Relaxed structures from a DFT study of a free-standing (-111) film of 6 cation layers cut from monoclinic (P21/c) HfO2; bare, doped with 1 Ca for Hf and 1 O vacancy per 44 Å² cell

They can include metastable forms, forms that only their symmetry keeps from distorting, and reference structures, such as a clean host or a free molecule. Many lattices were held, and may come from another functional. Learned potentials proposed many of the starting structures, and made any amorphous part.

A film (1 Ca, 23 Hf and 47 O atoms), relaxed in r2SCAN+rVV10:
71
Lattice="6.6928 0 0 3.2212 6.5086 0 0 0 31.8" pbc="T T F"
O 8.473 4.334 7.001
O 5.515 3.488 7.442
O 0.289 0.146 7.559
O 3.372 2.323 7.925
Hf 3.534 4.431 7.893
Hf 5.358 1.545 8.163
O 7.212 6.467 8.165
Hf 7.12 4.414 8.432
Hf 2.068 0.835 8.452
O 7.308 2.278 8.944
O 5.128 5.363 9.153
O 2.348 4.528 9.495
O 5.113 1.835 10.123
O 2.352 1.112 10.502
O 6.861 4.199 10.732
Hf 7.066 2.034 11.044
O 3.408 6.501 11.18
Hf 5.35 5.571 11.277
Hf 8.804 4.94 11.476
O 4.052 4.035 11.611
Hf 3.842 2.018 11.749
O 7.306 6.353 12.04
O 1.884 2.914 12.255
O 5.768 2.141 12.615
O 5.141 6.012 13.29
O 9.042 5.206 13.661
O 3.612 1.794 13.879
Hf 7.067 6.114 14.18
O 6.872 4.088 14.306
Hf 2.114 3.206 14.447
Hf 5.581 2.53 14.616
O 0.822 1.646 14.739
Hf 3.852 6.129 14.867
O 4.089 3.943 15.182
O 5.347 0.527 15.393
O 5.785 6.236 15.77
O 1.913 3.612 16.43
O 5.828 2.806 16.802
O 3.615 5.908 17.013
Hf 3.86 3.722 17.316
O 3.66 1.694 17.472
Hf 5.594 0.804 17.582
Hf 2.364 0.128 17.763
O 7.522 5.759 17.887
Hf 7.312 3.734 18.021
O 0.871 1.544 18.337
O 5.349 4.64 18.533
O 2.562 3.847 18.882
O 5.417 1.177 19.591
O 2.593 0.413 19.961
O 7.087 3.5 20.163
Hf 7.316 1.316 20.475
O 3.675 5.809 20.682
Hf 5.595 4.916 20.792
Hf 2.38 4.23 20.865
O 4.292 3.341 20.972
Hf 4.095 1.33 21.143
O 7.624 5.673 21.39
O 2.106 2.22 21.694
O 6.054 1.543 22.129
O 5.536 5.176 22.785
O 2.504 4.403 23.001
O 3.796 1.013 23.183
Hf 7.466 5.387 23.488
Hf 2.366 2.433 23.801
Hf 5.764 1.809 24.11
O 7.129 3.511 24.277
Ca 4.006 5.335 24.431
O 1.078 1.087 24.494
O 4.112 2.964 24.77
O 8.631 6.415 24.799

A film (1 Ca, 23 Hf and 47 O atoms), relaxed in r2SCAN+rVV10:
71
Lattice="6.6928 0 0 3.2212 6.5086 0 0 0 31.9" pbc="T T F"
O 8.474 4.321 7.018
O 5.517 3.474 7.458
O 0.291 0.13 7.574
O 3.374 2.305 7.931
Hf 3.536 4.415 7.91
Hf 5.361 1.53 8.176
O 7.217 6.452 8.188
Hf 7.121 4.398 8.449
Hf 2.071 0.82 8.467
O 7.31 2.262 8.957
O 5.129 5.348 9.17
O 2.352 4.503 9.513
O 5.114 1.828 10.136
O 2.353 1.101 10.516
O 6.862 4.186 10.747
Hf 7.068 2.022 11.057
O 3.408 6.488 11.184
Hf 5.351 5.56 11.294
Hf 8.804 4.931 11.492
O 4.056 4.025 11.638
Hf 3.844 2.005 11.762
O 7.305 6.342 12.053
O 1.885 2.903 12.267
O 5.771 2.119 12.628
O 5.139 6.021 13.305
O 9.041 5.205 13.673
O 3.613 1.785 13.892
Hf 7.065 6.108 14.199
O 6.869 4.079 14.298
Hf 2.116 3.202 14.449
Hf 5.581 2.523 14.623
O 0.826 1.645 14.766
Hf 3.852 6.126 14.883
O 4.09 3.94 15.179
O 5.349 0.523 15.406
O 5.787 6.212 15.796
O 1.912 3.642 16.424
O 5.821 2.821 16.805
O 3.613 5.904 17.03
Hf 3.865 3.728 17.309
O 3.654 1.695 17.44
Hf 5.591 0.807 17.598
Hf 2.36 0.151 17.79
O 7.523 5.764 17.937
Hf 7.31 3.73 18.008
O 0.86 1.555 18.324
O 5.346 4.647 18.56
O 2.565 3.807 18.869
O 5.388 1.225 19.588
O 2.597 0.453 20.006
O 7.08 3.519 20.151
Hf 7.291 1.343 20.511
O 3.665 5.807 20.578
Hf 5.578 4.942 20.747
Hf 2.36 4.247 20.818
O 4.287 3.376 21.011
Hf 4.152 1.367 21.222
O 7.537 5.653 21.426
O 2.092 2.295 21.759
O 6.061 1.426 22.085
O 2.597 4.6 22.892
O 5.423 5.203 22.87
O 3.789 1.057 23.302
Hf 7.461 5.461 23.504
Hf 2.313 2.449 23.857
Hf 3.869 5.393 24.227
Ca 5.737 1.935 24.332
O 7.319 3.583 24.263
O 1.329 0.844 24.569
O 8.784 6.169 24.843
O 3.833 3.461 24.882

A bulk crystal (CaO), relaxed in r2SCAN+rVV10 with the lattice free:
{"group": "Fm-3m", "cell": {"a": 4.777}, "sites": [["Ca", "4a", 0, 0, 0], ["O", "4b", 0, 0, 0.5]]}

A film (1 Ca, 23 Hf and 47 O atoms), relaxed in r2SCAN+rVV10:
71
Lattice="6.6928 0 0 3.2212 6.5086 0 0 0 32" pbc="T T F"
O 8.538 4.374 6.98
O 5.577 3.536 7.423
O 0.353 0.203 7.534
O 3.436 2.387 7.945
Hf 3.596 4.489 7.875
O 4.043 0.013 8.107
Hf 5.42 1.596 8.144
Hf 2.131 0.886 8.433
Hf 7.182 4.471 8.407
O 7.373 2.331 8.931
O 5.19 5.416 9.133
O 2.399 4.627 9.467
O 5.183 1.843 10.108
O 2.417 1.149 10.487
O 6.926 4.248 10.71
Hf 7.128 2.08 11.028
O 0.258 0.045 11.216
Hf 5.415 5.612 11.262
O 4.102 4.072 11.537
Hf 8.868 4.982 11.459
Hf 3.907 2.063 11.731
O 7.374 6.393 12.043
O 1.946 2.959 12.238
O 5.822 2.252 12.587
O 5.221 5.946 13.289
O 9.105 5.213 13.656
O 3.683 1.818 13.852
Hf 7.132 6.135 14.176
Hf 2.185 3.216 14.439
O 6.956 4.124 14.433
O 0.867 1.651 14.614
Hf 5.651 2.542 14.606
Hf 3.919 6.145 14.856
O 4.161 3.948 15.194
O 5.417 0.548 15.391
O 5.826 6.414 15.734
O 2.042 3.409 16.456
O 5.854 2.754 16.803
O 3.694 5.841 16.981
Hf 3.938 3.673 17.332
Hf 5.687 0.734 17.601
O 7.548 5.679 17.633
Hf 2.416 0.088 17.749
O 3.773 1.678 17.841
Hf 7.406 3.676 18
O 0.924 1.518 18.246
O 5.435 4.588 18.54
O 2.629 4.067 18.888
O 5.532 0.583 19.656
O 2.62 0.109 19.943
O 7.239 3.519 20.14
Ca 0.715 1.233 20.576
O 4.418 3.18 20.569
Hf 4.072 1.19 20.824
Hf 5.718 4.696 20.759
Hf 2.464 4.145 20.893
O 3.897 5.621 21.455
O 2.359 2.256 21.592
O 7.517 5.544 21.727
O 4.422 1.497 22.762
O 5.61 4.145 22.991
O 0.618 1.244 23.084
O 2.603 4.211 23.141
Hf 3.974 5.775 23.505
Hf 2.513 2.17 23.714
Hf 7.427 5.176 23.78
Hf 5.704 2.23 24.099
O 5.812 6.487 24.206
O 8.944 6.396 24.526
O 7.46 3.299 24.662
O 4 2.603 25.02

A film (1 Ca, 23 Hf and 47 O atoms), relaxed in r2SCAN+rVV10:
71
Lattice="6.6928 0 0 3.2212 6.5086 0 0 0 32.2" pbc="T T F"
O 8.499 4.279 7.02
O 5.543 3.429 7.456
O 0.317 0.085 7.573
O 3.4 2.258 7.923
Hf 3.562 4.369 7.909
Hf 5.387 1.485 8.177
O 7.245 6.407 8.198
Hf 2.096 0.776 8.466
Hf 7.147 4.352 8.451
O 7.335 2.217 8.956
O 5.154 5.303 9.169
O 2.38 4.451 9.514
O 5.139 1.791 10.135
O 2.378 1.06 10.515
O 6.887 4.142 10.747
Hf 7.092 1.978 11.058
O 3.432 6.443 11.176
Hf 5.376 5.517 11.291
Hf 8.829 4.887 11.49
O 4.081 3.983 11.644
Hf 3.868 1.963 11.762
O 7.33 6.3 12.047
O 1.91 2.86 12.271
O 5.797 2.071 12.631
O 5.161 5.99 13.297
O 9.061 5.167 13.669
O 3.635 1.743 13.891
Hf 7.09 6.069 14.191
O 6.894 4.039 14.29
Hf 2.139 3.162 14.452
Hf 5.601 2.491 14.626
O 0.853 1.609 14.787
Hf 3.87 6.083 14.875
O 4.105 3.902 15.169
O 5.374 0.488 15.404
O 5.807 6.148 15.78
O 1.941 3.635 16.435
O 5.828 2.813 16.801
O 3.627 5.855 17.02
Hf 3.877 3.693 17.321
O 3.665 1.656 17.372
Hf 5.617 0.783 17.587
Hf 2.362 0.134 17.745
Hf 7.345 3.67 18.002
O 7.557 5.726 17.957
O 0.88 1.536 18.231
O 5.345 4.607 18.566
O 2.644 3.742 18.96
O 5.313 1.291 19.559
O 2.671 0.373 19.927
O 7.111 3.642 20.137
Ca 7.352 1.38 20.603
Hf 5.705 5.03 20.659
O 3.76 5.571 20.724
Hf 2.24 4.369 20.862
Hf 4.151 1.221 21.133
O 7.573 5.759 21.531
O 2.593 2.498 21.598
O 5.686 2.222 22.042
O 5.483 5.029 22.71
O 2.448 4.514 23.055
O 3.816 0.999 23.336
O 0.992 0.982 23.485
Hf 2.411 2.54 23.687
Hf 7.245 5.452 23.891
Hf 5.755 1.92 23.988
Hf 4.109 5.492 24.139
O 7.267 3.348 24.401
O 4.149 3.253 24.587
O 8.934 6.464 24.758
O 5.764 5.716 25.18

A film (1 Ca, 23 Hf and 47 O atoms), relaxed in r2SCAN+rVV10:
71
Lattice="6.6928 0 0 3.2212 6.5086 0 0 0 31.8" pbc="T T F"
O 8.48 4.35 6.979
O 5.519 3.511 7.422
O 0.294 0.179 7.538
O 3.378 2.364 7.947
Hf 3.538 4.464 7.874
Hf 5.362 1.572 8.146
O 7.207 6.498 8.109
Hf 2.073 0.863 8.437
Hf 7.124 4.446 8.407
O 7.313 2.307 8.934
O 5.133 5.391 9.133
O 2.34 4.601 9.466
O 5.125 1.822 10.111
O 2.357 1.125 10.49
O 6.867 4.222 10.712
Hf 7.067 2.055 11.033
O 0.198 0.019 11.211
Hf 5.356 5.588 11.264
O 4.044 4.047 11.541
Hf 8.81 4.959 11.455
Hf 3.853 2.036 11.734
O 7.315 6.368 12.038
O 1.89 2.933 12.235
O 5.764 2.219 12.599
O 5.161 5.935 13.288
O 9.043 5.195 13.654
O 3.625 1.787 13.857
Hf 7.074 6.109 14.174
Hf 2.125 3.189 14.419
O 6.892 4.094 14.413
O 0.808 1.621 14.619
Hf 5.593 2.514 14.626
Hf 3.856 6.121 14.857
O 4.097 3.929 15.183
O 5.35 0.516 15.414
O 5.776 6.352 15.741
O 1.957 3.367 16.427
O 5.832 2.735 16.837
O 3.627 5.866 16.983
Hf 3.85 3.664 17.324
Hf 5.607 0.718 17.645
Hf 2.366 0.109 17.744
O 3.731 1.648 17.712
O 7.482 5.674 17.751
Hf 7.391 3.656 18.022
O 0.829 1.464 18.396
O 5.332 4.639 18.557
O 2.567 3.917 18.811
O 5.532 0.589 19.786
O 2.533 0.331 19.924
O 7.031 3.346 20.12
Hf 0.692 1.303 20.581
Hf 5.604 4.774 20.623
Ca 2.337 4.444 20.93
O 4.376 3.245 20.96
Hf 4.067 1.256 21.202
O 2.15 2.17 21.748
O 7.122 5.561 21.751
O 4.257 5.889 21.834
O 5.999 1.488 22.131
O 2.432 4.513 23.175
O 3.833 1.08 23.293
Hf 2.357 2.548 23.737
Hf 7.364 5.497 23.811
Hf 3.967 5.647 23.946
O 7.094 3.448 24.033
Hf 5.725 1.936 24.069
O 1.025 1.128 24.313
O 4.156 3.258 24.543
O 5.704 5.529 24.797
O 8.859 6.459 24.821

A film (1 Ca, 23 Hf and 47 O atoms), relaxed in r2SCAN+rVV10:
71
Lattice="6.6928 0 0 3.2212 6.5086 0 0 0 32.3" pbc="T T F"
O 8.5 4.308 7.012
O 5.543 3.459 7.45
O 0.317 0.115 7.567
O 3.401 2.288 7.917
Hf 3.562 4.4 7.902
Hf 5.388 1.515 8.171
O 7.245 6.437 8.192
Hf 7.147 4.382 8.443
Hf 2.097 0.806 8.46
O 7.336 2.247 8.95
O 5.155 5.333 9.162
O 2.38 4.482 9.507
O 5.141 1.819 10.129
O 2.379 1.09 10.509
O 6.889 4.17 10.74
Hf 7.094 2.008 11.052
O 3.434 6.473 11.172
Hf 5.378 5.546 11.281
Hf 8.831 4.916 11.484
O 4.083 4.012 11.632
Hf 3.87 1.993 11.756
O 7.331 6.329 12.039
O 1.912 2.89 12.267
O 5.798 2.099 12.624
O 5.164 6.01 13.29
O 9.065 5.192 13.666
O 3.637 1.773 13.885
Hf 7.089 6.095 14.182
O 6.897 4.064 14.288
Hf 2.14 3.189 14.451
Hf 5.603 2.516 14.62
O 0.855 1.632 14.772
Hf 3.88 6.109 14.871
O 4.106 3.928 15.174
O 5.367 0.506 15.399
O 5.818 6.184 15.775
O 1.932 3.653 16.446
O 5.855 2.788 16.78
O 3.622 5.91 17.01
Hf 3.88 3.708 17.322
O 3.654 1.675 17.386
Hf 5.593 0.803 17.558
Hf 2.363 0.123 17.768
Hf 7.33 3.734 18.006
O 7.567 5.773 18.012
O 0.823 1.534 18.328
O 5.399 4.627 18.398
O 2.719 3.834 19.001
O 5.324 1.376 19.578
O 2.496 0.498 19.911
O 7.17 3.482 20.089
Hf 7.295 1.391 20.436
Ca 5.467 4.812 20.69
O 3.442 5.93 20.732
Hf 8.85 4.416 20.915
Hf 4.033 1.108 21.131
O 7.443 5.695 21.527
O 2.391 2.402 21.594
O 5.83 1.954 21.973
O 5.364 4.997 22.869
O 2.457 4.474 23.035
O 3.801 1.014 23.268
O 0.991 0.95 23.726
Hf 2.369 2.514 23.72
Hf 7.136 5.402 23.901
Hf 5.739 1.828 23.987
Hf 4.083 5.426 24.285
O 7.209 3.338 24.358
O 4.093 3.172 24.657
O 8.839 6.424 24.764
O 5.771 5.689 25.288

A film (1 Ca, 23 Hf and 47 O atoms), relaxed in r2SCAN+rVV10:
71
Lattice="6.6928 0 0 3.2212 6.5086 0 0 0 32.2" pbc="T T F"
O 8.518 4.328 6.993
O 5.562 3.479 7.432
O 0.338 0.129 7.55
O 3.42 2.3 7.885
Hf 3.582 4.416 7.88
Hf 5.407 1.532 8.151
O 7.268 6.452 8.187
Hf 2.117 0.824 8.443
Hf 7.167 4.397 8.425
O 7.353 2.262 8.928
O 5.173 5.35 9.148
O 2.404 4.483 9.486
O 5.157 1.843 10.109
O 2.395 1.111 10.492
O 6.906 4.188 10.719
Hf 7.105 2.025 11.034
O 3.451 6.487 11.144
Hf 5.394 5.566 11.263
Hf 8.847 4.932 11.458
O 4.104 4.031 11.622
Hf 3.891 2.012 11.74
O 7.345 6.347 12.012
O 1.923 2.903 12.249
O 5.82 2.105 12.611
O 5.176 6.06 13.287
O 9.091 5.189 13.617
O 3.639 1.807 13.861
O 6.891 4.076 14.221
Hf 7.118 6.107 14.154
Hf 2.135 3.21 14.41
Hf 5.601 2.531 14.622
Hf 3.877 6.134 14.835
O 0.892 1.666 14.855
O 5.417 0.522 15.23
O 4.06 3.942 15.175
O 5.967 6.221 15.845
O 8.546 3.81 16.411
O 5.746 2.898 16.757
O 3.717 5.903 16.93
Hf 3.831 3.797 17.29
Ca 5.488 0.727 17.519
O 3.455 1.812 17.541
Hf 2.194 0.272 17.738
Hf 7.271 3.56 17.984
O 0.804 1.606 18.376
O 5.621 4.812 18.445
O 2.397 4.291 18.8
O 5.366 1.004 19.699
O 2.529 0.41 19.928
O 7.057 3.459 20.144
Hf 7.212 1.294 20.506
O 4.202 3.322 20.718
Hf 5.566 4.896 20.728
O 3.662 5.804 20.79
Hf 2.298 4.267 20.895
Hf 4.056 1.291 21.152
O 7.474 5.621 21.489
O 2.093 2.239 21.697
O 5.961 1.661 22.109
O 5.358 5.047 22.738
O 2.515 4.425 23.042
O 3.81 0.996 23.27
Hf 2.354 2.452 23.755
Hf 7.228 5.36 23.802
O 1.041 0.907 24.089
Hf 5.758 1.748 24.079
O 7.182 3.314 24.24
Hf 4.115 5.341 24.297
O 4.126 3.132 24.67
O 8.836 6.308 24.783
O 5.85 5.515 25.207

A film (1 Ca, 23 Hf and 47 O atoms), relaxed in r2SCAN+rVV10:
71
Lattice="6.6928 0 0 3.2212 6.5086 0 0 0 32.3" pbc="T T F"
O 8.451 4.367 7.022
O 5.487 3.535 7.469
O 0.261 0.214 7.582
Hf 3.504 4.498 7.924
O 3.347 2.405 8.033
O 3.943 0.022 8.119
Hf 5.329 1.6 8.2
Hf 7.094 4.478 8.446
Hf 2.039 0.896 8.479
O 7.281 2.337 8.988
O 5.104 5.423 9.169
O 8.988 4.673 9.507
O 5.098 1.818 10.17
O 2.321 1.145 10.537
O 6.839 4.237 10.758
Hf 7.033 2.073 11.088
O 0.172 0.043 11.304
Hf 5.329 5.6 11.29
O 4.002 4.056 11.536
Hf 8.778 4.973 11.517
Hf 3.812 2.053 11.789
O 7.287 6.389 12.086
O 1.852 2.944 12.31
O 5.723 2.285 12.657
O 5.148 5.865 13.31
O 9.007 5.171 13.716
O 3.594 1.8 13.913
Hf 7.043 6.101 14.24
Hf 2.096 3.192 14.531
O 6.876 4.085 14.635
O 7.445 1.633 14.659
Hf 5.535 2.511 14.677
Hf 3.895 6.127 14.879
O 4.051 3.951 15.257
O 5.335 0.514 15.473
O 5.756 6.38 15.719
O 1.995 3.196 16.596
O 5.478 2.62 16.968
O 3.608 5.826 17.027
Hf 3.836 3.879 17.431
Hf 5.698 0.651 17.661
Ca 2.397 0.189 17.879
O 7.653 5.635 17.889
Hf 7.28 3.647 18.136
O 7.401 1.539 18.463
O 5.364 4.536 18.657
O 2.565 3.619 18.998
O 5.193 1.189 19.59
O 2.471 0.415 20.165
O 7.056 3.484 20.246
Hf 7.235 1.292 20.55
O 3.521 5.772 20.552
Hf 5.511 4.898 20.797
Hf 2.274 4.251 21.036
Hf 3.999 1.297 21.25
O 4.22 3.342 21.179
O 7.448 5.621 21.567
O 2.019 2.226 21.811
O 5.968 1.439 22.156
O 5.23 5.37 22.778
O 2.485 4.483 23.133
O 3.765 1.06 23.354
Hf 2.31 2.497 23.847
Hf 7.172 5.435 23.841
Hf 5.71 1.789 24.12
O 7.066 3.378 24.066
O 1.004 1.03 24.415
Hf 4.071 5.419 24.393
O 4.095 3.192 24.731
O 8.777 6.353 24.838
O 5.828 5.499 25.278

A film (1 Ca, 23 Hf and 47 O atoms), relaxed in r2SCAN+rVV10:
71
Lattice="6.6928 0 0 3.2212 6.5086 0 0 0 32.2" pbc="T T F"
O 8.483 4.342 6.995
O 5.526 3.489 7.426
O 0.305 0.13 7.541
O 3.389 2.3 7.86
Hf 3.547 4.419 7.881
Hf 5.377 1.54 8.144
O 7.244 6.461 8.207
Hf 2.083 0.83 8.429
Hf 7.13 4.402 8.426
O 7.32 2.268 8.906
O 5.147 5.36 9.143
O 2.37 4.459 9.492
O 5.132 1.893 10.101
O 2.35 1.148 10.474
O 6.867 4.176 10.719
Hf 7.087 2.035 11.018
O 3.407 6.493 11.073
Hf 5.368 5.584 11.26
Hf 8.803 4.964 11.445
O 4.088 4.033 11.648
Hf 3.863 1.994 11.712
O 7.316 6.373 11.921
O 1.878 2.904 12.269
O 5.839 2.067 12.645
O 5.037 6.144 13.24
O 9.126 5.178 13.629
O 3.642 1.976 13.844
Ca 7.099 6.205 14.257
Hf 2.219 3.349 14.373
O 6.971 3.871 14.383
Hf 5.48 2.64 14.562
Hf 3.909 6.073 14.839
O 5.809 0.802 15.313
O 4.145 4.072 15.25
O 2.265 0.474 15.715
O 1.989 3.464 16.416
O 5.82 2.864 16.82
O 3.618 5.873 17.074
Hf 3.87 3.758 17.392
O 7.48 5.781 17.426
Hf 5.637 0.849 17.552
Hf 2.364 0.21 17.703
O 3.734 1.749 17.659
Hf 7.349 3.784 17.965
O 0.881 1.597 18.32
O 5.426 4.718 18.529
O 2.526 4.028 18.889
O 5.455 1.015 19.582
O 2.62 0.421 19.938
O 7.107 3.487 20.122
Hf 0.664 1.31 20.438
Hf 5.62 4.9 20.716
O 3.705 5.811 20.705
O 4.304 3.314 20.877
Hf 2.371 4.272 20.926
Hf 4.14 1.29 21.136
O 7.555 5.628 21.474
O 2.157 2.231 21.688
O 6.072 1.569 22.053
O 5.409 5.174 22.726
O 2.6 4.448 23.051
O 3.892 1.025 23.232
Hf 2.441 2.469 23.744
Hf 7.301 5.39 23.781
Hf 5.845 1.764 24.025
O 7.235 3.341 24.124
O 1.132 0.952 24.171
Hf 4.197 5.372 24.302
O 4.219 3.147 24.644
O 8.908 6.338 24.755
O 5.942 5.511 25.205
